Relaxed structures from a DFT study of B on Ge's site next to interstitial O in SiGe (F-43m); an ordered alloy

They can include metastable forms, forms that only their symmetry keeps from distorting, and reference structures, such as a clean host or a free molecule. Many lattices were held, and may come from another functional. Learned potentials proposed many of the starting structures, and made any amorphous part.

A supercell with the defect (1 B, 107 Ge, 1 O and 108 Si atoms, charge -1), relaxed in r2SCAN:
217
Lattice="-0.0001 0 -16.6403 16.6402 0 0.0001 0 -16.6402 0" pbc="T T T"
Ge 2.782 -13.872 -16.638
Ge 8.32 -13.87 -16.637
Ge 13.874 -13.867 -16.626
Ge 0.003 -11.095 -16.637
Ge 11.094 -11.086 -16.626
Ge 8.317 -8.313 -16.633
Ge 13.866 -8.317 -16.637
Ge 0.012 -0.003 -16.628
Ge 11.091 -0.001 -16.637
Si 6.933 -15.259 -15.251
Si 1.389 -9.709 -15.251
Si 4.16 -6.939 -15.259
Si 9.705 -6.931 -15.253
Si 15.251 -6.931 -15.252
Si 1.381 -4.16 -15.26
Si 6.929 -4.169 -15.268
Si 4.151 -1.39 -15.267
Si 9.701 -1.387 -15.252
Si 1.393 -15.256 -15.248
Si 12.477 -15.254 -15.247
Si 4.168 -12.488 -15.247
Si 9.706 -12.483 -15.247
Si 15.259 -12.479 -15.242
Si 6.937 -9.723 -15.249
Si 12.482 -9.7 -15.243
Si 12.474 -4.152 -15.248
Si 15.238 -1.383 -15.248
Ge 0.003 -13.872 -13.859
Ge 5.553 -13.875 -13.855
Ge 11.086 -13.874 -13.86
Ge 2.775 -11.101 -13.866
Ge 13.865 -11.095 -13.859
Ge 5.545 -8.335 -13.873
Ge 11.09 -8.318 -13.86
Ge 16.637 -8.324 -13.866
Ge 2.766 -5.554 -13.874
Ge 8.314 -5.553 -13.872
Ge 13.861 -5.546 -13.866
Ge 5.531 -2.789 -13.892
Ge 11.087 -2.769 -13.857
Ge 16.628 -2.776 -13.871
Ge 2.773 -0.006 -13.867
Ge 8.314 -0.007 -13.859
Ge 8.316 -11.117 -13.844
Ge 13.843 -0.005 -13.844
Si 4.159 -15.267 -12.481
Si 9.7 -15.259 -12.465
Si 15.245 -15.255 -12.476
Si 1.393 -12.488 -12.472
Si 12.474 -12.486 -12.477
Si 4.163 -9.721 -12.477
Si 9.706 -9.713 -12.476
Si 15.252 -9.709 -12.474
Si 1.381 -6.939 -12.48
Si 6.929 -6.948 -12.491
Si 12.474 -6.927 -12.472
Si 4.148 -4.171 -12.492
Si 9.694 -4.169 -12.49
Si 15.24 -4.156 -12.477
Si 1.373 -1.39 -12.49
Si 6.906 -1.414 -12.505
Si 6.951 -12.524 -12.435
Si 12.434 -1.37 -12.435
Ge 2.785 -13.875 -11.087
Ge 13.849 -13.881 -11.085
Ge 5.553 -11.11 -11.088
Ge 11.081 -11.11 -11.086
Ge 16.638 -11.102 -11.09
Ge 2.768 -8.335 -11.096
Ge 8.318 -8.325 -11.093
Ge 13.86 -8.323 -11.091
Ge 5.529 -5.575 -11.111
Ge 16.628 -5.552 -11.095
Ge 11.087 -5.537 -11.088
Ge 2.748 -2.789 -11.11
Ge 8.287 -2.807 -11.124
Ge 13.851 -2.768 -11.088
Ge 5.529 -0.033 -11.111
Ge 16.636 -0.002 -11.092
Ge 8.294 -13.959 -11.018
Ge 11 -0.028 -11.019
Si 1.389 -15.259 -9.707
Si 12.449 -15.259 -9.692
Si 4.205 -12.524 -9.69
Si 9.701 -12.507 -9.694
Si 15.247 -12.488 -9.705
Si 1.391 -9.723 -9.703
Si 6.936 -9.715 -9.704
Si 12.473 -9.713 -9.705
Si 4.149 -6.948 -9.712
Si 9.7 -6.931 -9.708
Si 15.237 -6.927 -9.703
Si 1.372 -4.169 -9.711
Si 6.904 -4.188 -9.736
Si 12.434 -4.112 -9.69
Si 4.135 -1.414 -9.734
Si 15.243 -1.383 -9.704
Si 9.45 -1.333 -9.659
Si 7 -15.503 -9.64
B 8.15 -0.184 -8.491
Ge 5.516 -2.807 -8.353
Ge 13.858 -16.635 -8.315
Ge 5.622 -13.959 -8.346
Ge 0.003 -13.87 -8.32
Ge 11.164 -13.794 -8.285
Ge 2.796 -11.117 -8.324
Ge 8.325 -11.102 -8.316
Ge 13.897 -11.065 -8.315
Ge 0.007 -8.313 -8.323
Ge 5.547 -8.325 -8.322
Ge 11.091 -8.317 -8.321
Ge 2.768 -5.553 -8.326
Ge 8.313 -5.54 -8.327
Ge 13.842 -5.524 -8.325
Ge 16.635 -2.773 -8.322
Ge 10.999 -2.695 -8.349
Ge 2.781 -0.007 -8.326
O 8.989 -16.068 -7.651
Si 6.981 -1.333 -7.19
Si 4.175 -15.259 -6.94
Si 15.253 -15.251 -6.932
Si 1.393 -12.483 -6.935
Si 6.946 -12.507 -6.939
Si 12.533 -12.426 -6.907
Si 4.164 -9.713 -6.935
Si 9.708 -9.706 -6.932
Si 15.273 -9.686 -6.928
Si 1.387 -6.931 -6.936
Si 6.933 -6.931 -6.94
Si 12.476 -6.925 -6.935
Si 4.151 -4.169 -6.946
Si 15.245 -4.154 -6.935
Si 9.698 -4.141 -6.943
Si 1.388 -1.387 -6.94
Si 12.449 -1.368 -6.938
Si 9.879 -15.094 -6.762
Ge 2.78 -13.875 -5.554
Ge 5.554 -11.109 -5.559
Ge 2.781 -8.318 -5.55
Ge 0.001 -5.539 -5.551
Ge 5.553 -5.537 -5.553
Ge 11.084 -5.538 -5.556
Ge 2.783 -2.769 -5.553
Ge 13.849 -2.763 -5.56
Ge 8.291 -2.695 -5.642
Ge 5.622 -0.028 -5.641
Ge 11.18 -16.6 -5.461
Ge 13.893 -13.851 -5.53
Ge 8.355 -13.794 -5.476
Ge 0.014 -11.086 -5.546
Ge 11.109 -11.068 -5.531
Ge 8.319 -8.317 -5.55
Ge 13.873 -8.306 -5.547
Ge 0.003 -0.001 -5.549
Si 1.393 -15.254 -4.164
Si 6.948 -15.259 -4.191
Si 4.163 -12.486 -4.166
Si 1.398 -9.7 -4.159
Si 6.936 -9.713 -4.167
Si 4.168 -6.927 -4.166
Si 9.705 -6.926 -4.165
Si 15.258 -6.922 -4.159
Si 1.392 -4.152 -4.166
Si 12.472 -4.155 -4.168
Si 6.95 -4.112 -4.206
Si 4.205 -1.37 -4.206
Si 9.703 -1.368 -4.191
Si 15.248 -1.384 -4.167
Si 12.546 -15.226 -4.094
Si 15.275 -12.467 -4.148
Si 9.733 -12.426 -4.107
Si 12.492 -9.685 -4.149
Ge 8.325 -16.635 -2.782
Ge 0.014 -13.867 -2.766
Ge 5.555 -13.881 -2.791
Ge 2.782 -11.095 -2.775
Ge 13.873 -11.087 -2.767
Ge 0.003 -8.317 -2.774
Ge 5.549 -8.323 -2.78
Ge 11.094 -8.306 -2.767
Ge 2.774 -5.546 -2.779
Ge 8.315 -5.524 -2.798
Ge 13.864 -5.539 -2.776
Ge 5.552 -2.768 -2.789
Ge 11.081 -2.763 -2.792
Ge 16.638 -2.771 -2.78
Ge 2.796 -0.005 -2.797
Ge 13.906 -16.637 -2.735
Ge 11.11 -13.851 -2.747
Ge 8.325 -11.065 -2.743
Si 4.165 -15.255 -1.395
Si 9.708 -15.251 -1.387
Si 15.279 -15.247 -1.361
Si 1.398 -12.479 -1.381
Si 6.935 -12.488 -1.394
Si 12.492 -12.467 -1.365
Si 4.166 -9.709 -1.388
Si 9.713 -9.686 -1.368
Si 15.258 -9.701 -1.382
Si 1.389 -6.931 -1.389
Si 6.937 -6.927 -1.403
Si 12.481 -6.922 -1.382
Si 4.163 -4.156 -1.4
Si 9.705 -4.154 -1.396
Si 15.251 -4.154 -1.389
Si 1.392 -1.383 -1.402
Si 6.936 -1.383 -1.397
Si 12.474 -1.384 -1.393
Ge 5.55 -11.102 -0.002
Ge 2.774 -8.324 -0.003
Ge 5.545 -5.552 -0.013
Ge 11.09 -5.539 0.001
Ge 16.637 -5.547 -0.003
Ge 2.769 -2.776 -0.012
Ge 8.318 -2.773 -0.005
Ge 13.86 -2.771 -0.002
Ge 5.549 -0.002 -0.004

A supercell with the defect (108 Ge, 1 O and 108 Si atoms), relaxed in r2SCAN:
217
Lattice="-0.0001 0 -16.6403 16.6402 0 0.0001 0 -16.6402 0" pbc="T T T"
Ge 2.777 -13.868 -16.638
Ge 8.349 -13.894 -16.637
Ge 13.925 -13.82 -16.618
Ge 0.017 -11.076 -16.635
Ge 11.096 -11.094 -16.635
Ge 13.868 -8.322 -16.637
Ge 13.868 -2.775 -16.632
Ge 0.005 0.001 -16.638
O 11.399 -15.759 -15.729
Si 1.389 -15.252 -15.251
Si 6.936 -15.259 -15.26
Si 4.163 -12.48 -15.253
Si 6.935 -9.71 -15.253
Si 9.705 -6.936 -15.253
Si 15.255 -6.934 -15.253
Si 1.386 -4.16 -15.252
Si 6.873 -4.217 -15.253
Si 12.478 -4.165 -15.255
Si 9.589 -1.525 -15.289
Si 4.159 -1.389 -15.255
Si 9.742 -12.495 -15.236
Si 15.29 -12.44 -15.232
Si 1.394 -9.699 -15.25
Si 12.482 -9.705 -15.248
Si 4.144 -6.951 -15.249
Si 15.254 -1.373 -15.249
Si 12.638 -15.024 -15.019
Ge 8.35 -16.637 -13.896
Ge 0.016 -13.859 -13.856
Ge 5.552 -13.87 -13.869
Ge 2.779 -11.091 -13.865
Ge 8.327 -11.102 -13.873
Ge 0.009 -8.311 -13.863
Ge 5.55 -8.323 -13.867
Ge 11.094 -8.319 -13.863
Ge 2.777 -5.543 -13.865
Ge 8.318 -5.55 -13.869
Ge 13.869 -5.549 -13.867
Ge 5.55 -2.77 -13.866
Ge 11.094 -2.771 -13.881
Ge 16.638 -2.772 -13.87
Ge 2.777 -0.001 -13.866
Ge 13.933 -16.614 -13.813
Ge 13.885 -11.064 -13.847
Ge 11.156 -13.716 -13.716
Si 4.163 -15.253 -12.481
Si 9.742 -15.235 -12.496
Si 1.397 -12.473 -12.474
Si 6.938 -12.482 -12.482
Si 4.164 -9.706 -12.479
Si 9.706 -9.706 -12.478
Si 15.27 -9.686 -12.469
Si 1.392 -6.926 -12.477
Si 6.932 -6.933 -12.48
Si 12.481 -6.931 -12.479
Si 4.16 -4.153 -12.48
Si 9.708 -4.156 -12.486
Si 15.252 -4.158 -12.482
Si 1.385 -1.383 -12.481
Si 6.951 -1.373 -12.493
Si 12.482 -1.368 -12.494
Si 15.297 -15.233 -12.434
Si 12.52 -12.363 -12.363
Ge 0.021 -16.638 -11.07
Ge 11.097 -16.636 -11.093
Ge 2.778 -13.866 -11.091
Ge 8.327 -13.874 -11.101
Ge 13.886 -13.85 -11.063
Ge 0.006 -11.089 -11.088
Ge 5.55 -11.096 -11.095
Ge 2.777 -8.319 -11.093
Ge 8.317 -8.322 -11.095
Ge 13.871 -8.311 -11.087
Ge 0.001 -5.542 -11.093
Ge 5.545 -5.546 -11.097
Ge 11.091 -5.546 -11.097
Ge 2.77 -2.772 -11.095
Ge 8.321 -2.771 -11.098
Ge 13.86 -2.769 -11.102
Ge 5.551 -0.002 -11.098
Ge 11.09 -11.027 -11.024
Si 6.936 -15.253 -9.711
Si 1.397 -15.249 -9.697
Si 12.483 -15.249 -9.704
Si 4.163 -12.479 -9.706
Si 9.706 -12.479 -9.704
Si 15.27 -12.469 -9.686
Si 1.391 -9.703 -9.703
Si 6.933 -9.709 -9.708
Si 12.489 -9.666 -9.666
Si 4.161 -6.932 -9.707
Si 9.705 -6.934 -9.71
Si 15.256 -6.926 -9.703
Si 1.385 -4.157 -9.707
Si 6.933 -4.16 -9.712
Si 12.48 -4.158 -9.711
Si 4.161 -1.387 -9.713
Si 9.708 -1.386 -9.711
Si 15.25 -1.385 -9.709
Ge 0.009 -13.865 -8.31
Ge 5.55 -13.869 -8.323
Ge 11.095 -13.864 -8.317
Ge 2.777 -11.094 -8.318
Ge 8.317 -11.097 -8.32
Ge 13.871 -11.087 -8.31
Ge 0.001 -8.318 -8.317
Ge 5.547 -8.324 -8.322
Ge 11.092 -8.3 -8.299
Ge 2.771 -5.548 -8.322
Ge 8.318 -5.549 -8.325
Ge 13.866 -5.543 -8.319
Ge 5.545 -2.776 -8.325
Ge 11.094 -2.774 -8.324
Ge 16.636 -2.773 -8.322
Ge 2.774 -0.002 -8.325
Ge 8.321 -0.001 -8.324
Ge 13.868 0.001 -8.319
Si 4.145 -15.25 -6.95
Si 9.705 -15.254 -6.936
Si 15.256 -15.254 -6.933
Si 1.391 -12.477 -6.926
Si 6.932 -12.48 -6.934
Si 12.481 -12.479 -6.931
Si 4.161 -9.707 -6.932
Si 9.706 -9.709 -6.934
Si 15.256 -9.703 -6.926
Si 1.386 -6.933 -6.932
Si 6.933 -6.936 -6.936
Si 12.482 -6.925 -6.926
Si 4.158 -4.162 -6.937
Si 9.706 -4.166 -6.943
Si 15.251 -4.158 -6.932
Si 1.385 -1.387 -6.94
Si 6.928 -1.388 -6.944
Si 12.479 -1.387 -6.936
Ge 5.544 -5.551 -5.55
Ge 11.09 -5.552 -5.551
Ge 2.766 -2.778 -5.552
Ge 8.312 -2.786 -5.564
Ge 5.512 -0.008 -5.583
Ge 2.776 -13.867 -5.543
Ge 8.317 -13.87 -5.549
Ge 13.87 -13.87 -5.547
Ge 0 -11.094 -5.542
Ge 5.545 -11.097 -5.545
Ge 11.091 -11.097 -5.545
Ge 2.771 -8.324 -5.546
Ge 8.318 -8.326 -5.549
Ge 13.866 -8.32 -5.542
Ge 16.636 -5.548 -5.547
Ge 13.864 -2.772 -5.544
Ge 0.004 -0.002 -5.548
Ge 11.091 -0.003 -5.55
Si 1.386 -15.253 -4.161
Si 6.875 -15.252 -4.216
Si 12.478 -15.256 -4.166
Si 4.16 -12.48 -4.155
Si 9.707 -12.484 -4.157
Si 15.252 -12.482 -4.158
Si 1.385 -9.707 -4.157
Si 6.933 -9.712 -4.16
Si 12.479 -9.71 -4.159
Si 4.158 -6.936 -4.161
Si 9.706 -6.944 -4.166
Si 15.252 -6.933 -4.157
Si 1.38 -4.162 -4.162
Si 6.928 -4.166 -4.166
Si 12.477 -4.178 -4.177
Si 4.146 -1.39 -4.172
Si 9.69 -1.399 -4.186
Si 15.255 -1.384 -4.159
Ge 8.222 -0.031 -2.871
Ge 13.867 -16.634 -2.774
Ge -0.002 -13.871 -2.771
Ge 5.549 -13.868 -2.77
Ge 11.093 -13.882 -2.773
Ge 2.77 -11.096 -2.771
Ge 8.321 -11.098 -2.771
Ge 13.86 -11.102 -2.769
Ge 5.545 -8.327 -2.775
Ge 11.094 -8.324 -2.772
Ge 16.636 -8.323 -2.772
Ge 2.766 -5.553 -2.777
Ge 8.311 -5.567 -2.785
Ge 13.865 -5.546 -2.77
Ge -0.001 -2.773 -2.77
Ge 5.522 -2.789 -2.788
Ge 11.071 -2.815 -2.811
Ge 2.772 -0.002 -2.776
Si 9.591 -15.285 -1.523
Si 12.496 -1.453 -1.452
Si 4.159 -15.256 -1.389
Si 15.254 -15.251 -1.375
Si 1.385 -12.482 -1.383
Si 6.95 -12.492 -1.375
Si 12.481 -12.492 -1.371
Si 4.16 -9.712 -1.386
Si 9.708 -9.71 -1.386
Si 15.25 -9.711 -1.385
Si 1.384 -6.939 -1.387
Si 6.927 -6.945 -1.388
Si 12.48 -6.936 -1.386
Si 4.146 -4.172 -1.39
Si 9.689 -4.189 -1.399
Si 15.255 -4.16 -1.383
Si 1.387 -1.387 -1.387
Si 6.898 -1.406 -1.408
Ge 10.776 -0.295 -0.295
Ge 5.551 -11.098 -0.001
Ge 2.772 -8.326 0
Ge 8.321 -8.325 0.001
Ge 5.511 -5.585 -0.008
Ge 11.091 -5.551 -0.001
Ge 0.003 -5.55 0.001
Ge 8.22 -2.873 -0.032
Ge 2.772 -2.777 0
Ge 5.545 -0.004 -0.003
